Computed properties of Cd3BAsO3 (P63/mmc)

This crystal was built from Ca3BSbO3 (P63/mmc; itself a constructed crystal) by replacing Sb by As, then replacing Ca by Cd.

r2SCAN: meta-GGA DFT (our DFT code), gave the structure
PBEsol: plane-wave DFT (our DFT code), relaxed for itself
SevenNet-l3i5: machine-learned potential, relaxed for itself
r2SCAN50: hybrid DFT (our DFT code), at the r2SCAN geometry

Computing times, on virtual CPUs of a shared AMD EPYC server
Method | k-points | One run
r2SCAN (our DFT code) | 6×6×2 | 36 s on 1 CPU
PBEsol (our DFT code) | 6×6×2 | 26 s on 1 CPU
r2SCAN+D4 (our DFT code) | 6×6×2 | 39 s on 2 CPUs
HSE06 (VASP) | 4×4×1 | not given
r2SCAN50 (our DFT code) | 4×4×1 | 46 s on 2 CPUs
SevenNet-l3i5 | n/a | under 1 s on 1 CPU
One run is the wall time to compute the 16-atom cell from scratch, at fixed geometry with those k-points, plus any analysis of its bands, orbitals and charges, which differs between methods.

A machine-learned potential finds that this structure, once disturbed, distorts and gains at least 74 meV per atom. r2SCAN50 is a global hybrid on r2SCAN. r2SCAN50 typically makes a semiconductor's gap 2.2 eV too wide.

The crystal is hexagonal (P63/mmc). Its primitive cell in POSCAR format:
Cd3BAsO3
1.0
5.0235 0 0
-2.5118 4.3505 0
0 0 11.0762
B O Cd As
2 6 6 2
Direct
0.3333 0.6667 0.25
0.6667 0.3333 0.75
0.4902 0.9804 0.25
0.5098 0.0196 0.75
0.5098 0.4902 0.75
0.4902 0.5098 0.25
0.0196 0.5098 0.25
0.9804 0.4902 0.75
0 0 0.25
0 0 0.75
0.3333 0.6667 0.5919
0.6667 0.3333 0.4081
0.6667 0.3333 0.0919
0.3333 0.6667 0.9081
0 0 0
0 0 0.5

Property | Method and value
Band gap (eV) | r2SCAN gives 0.00, PBEsol gives 0.00, r2SCAN50 gives 1.77
Formation energy (eV/atom) | r2SCAN gives −1.255, PBEsol gives −1.089, SevenNet-l3i5 gives −1.053
Volume per atom (Å³) | r2SCAN gives 15.13, PBEsol gives 14.82, SevenNet-l3i5 gives 15.68
Bulk modulus (GPa) | PBEsol gives 77, SevenNet-l3i5 gives 68
Shear modulus (GPa) | PBEsol gives 28, SevenNet-l3i5 gives 24
Debye temperature from elasticity (K) | PBEsol gives 282, SevenNet-l3i5 gives 262

It has no band gap in r2SCAN.

At 0 K, PBEsol finds it unstable, with imaginary vibration at the zone centre (down to 243i cm⁻¹).